Relaxed structures: P42/mnm TiO2(100) on P3121 GeO2(10-11)

5 cells of TiO2(100) on 2 of GeO2(10-11), with [01-2] along [2-1-1-3]; the film is strained by +2.7% and +0.1% in the plane and −1.7% along its normal. The learned potential PET-MAD placed the film on the substrate, for up to three pairs of terminations. DFT then relaxed up to 6 Å on each side of the interface, with the rest of the substrate held and the rest of the film rigid, and the same atoms of each slab alone.

The strained slab of P42/mnm TiO2(100) alone (80 O and 40 Ti atoms), relaxed in r2SCAN+rVV10:
120
Lattice="2.4638 7.081 0 -9.855 0 0 0 0 30.72" pbc="T T F"
O -2.461 0.586 6.524
O -7.882 2.002 6.524
O -3.446 3.418 6.524
O 0.989 4.834 6.524
O -4.433 6.25 6.524
Ti -6.949 0.754 7.489
Ti -2.514 2.17 7.488
Ti -7.935 3.586 7.489
Ti -3.5 5.003 7.489
Ti 0.935 6.419 7.489
O -0.884 1.091 8.307
O -6.305 2.507 8.306
O -1.87 3.923 8.307
O -7.29 5.34 8.307
O -2.855 6.756 8.306
O -8.136 0.367 8.819
O -3.702 1.783 8.818
O 0.733 3.2 8.819
O -4.687 4.616 8.819
O -0.253 6.032 8.818
Ti -4.181 0.062 9.709
Ti 0.253 1.478 9.709
Ti -5.166 2.894 9.709
Ti -0.732 4.311 9.709
Ti -6.153 5.727 9.71
O -5.426 1.211 10.614
O -0.991 2.627 10.615
O -6.411 4.043 10.615
O -1.977 5.46 10.614
O -7.397 6.876 10.615
O -2.711 0.5 11.065
O -8.131 1.916 11.065
O -3.696 3.332 11.065
O 0.739 4.748 11.065
O -4.681 6.164 11.065
Ti -6.852 0.768 11.978
Ti -2.417 2.184 11.978
Ti -7.838 3.6 11.978
Ti -3.403 5.016 11.978
Ti 1.032 6.433 11.978
O -1.088 1.04 12.887
O -6.509 2.456 12.887
O -2.074 3.872 12.887
O -7.494 5.288 12.887
O -3.059 6.705 12.887
O -8.233 0.327 13.322
O -3.798 1.744 13.322
O 0.636 3.16 13.322
O -4.784 4.576 13.322
O -0.349 5.992 13.322
Ti -4.142 0.058 14.232
Ti 0.293 1.475 14.232
Ti -5.127 2.891 14.232
Ti -0.693 4.307 14.232
Ti -6.113 5.723 14.232
O -5.471 1.2 15.141
O -1.036 2.616 15.141
O -6.456 4.032 15.141
O -2.022 5.448 15.141
O -7.442 6.865 15.141
O -2.758 0.496 15.577
O -8.179 1.912 15.577
O -3.744 3.328 15.577
O 0.691 4.744 15.577
O -4.729 6.161 15.577
Ti -6.852 0.768 16.488
Ti -2.417 2.184 16.488
Ti -7.838 3.6 16.488
Ti -3.403 5.016 16.488
Ti 1.032 6.433 16.488
O -1.088 1.04 17.398
O -6.509 2.456 17.398
O -2.074 3.872 17.398
O -7.494 5.288 17.398
O -3.059 6.705 17.398
O -8.233 0.327 17.832
O -3.798 1.744 17.832
O 0.636 3.16 17.832
O -4.784 4.576 17.832
O -0.349 5.992 17.832
Ti -4.142 0.058 18.743
Ti 0.293 1.475 18.743
Ti -5.127 2.891 18.743
Ti -0.693 4.307 18.743
Ti -6.113 5.723 18.743
O -5.41 1.205 19.658
O -0.975 2.621 19.658
O -6.395 4.038 19.658
O -1.96 5.454 19.658
O -7.381 6.87 19.658
O -2.709 0.501 20.11
O -8.129 1.917 20.11
O -3.695 3.333 20.11
O 0.74 4.749 20.11
O -4.68 6.165 20.11
Ti -6.893 0.764 21.012
Ti -2.458 2.18 21.012
Ti -7.878 3.596 21.012
Ti -3.443 5.012 21.012
Ti 0.991 6.428 21.012
O -0.985 1.074 21.905
O -6.406 2.491 21.905
O -1.971 3.907 21.905
O -7.391 5.323 21.905
O -2.956 6.739 21.905
O -8.01 0.382 22.427
O -3.575 1.799 22.427
O 0.859 3.215 22.427
O -4.561 4.631 22.427
O -0.126 6.047 22.427
Ti -4.24 0.044 23.231
Ti 0.195 1.46 23.231
Ti -5.225 2.876 23.231
Ti -0.791 4.293 23.231
Ti -6.211 5.709 23.231
O -5.171 1.289 24.198
O -0.736 2.705 24.198
O -6.156 4.122 24.198
O -1.721 5.538 24.198
O -7.142 6.954 24.198
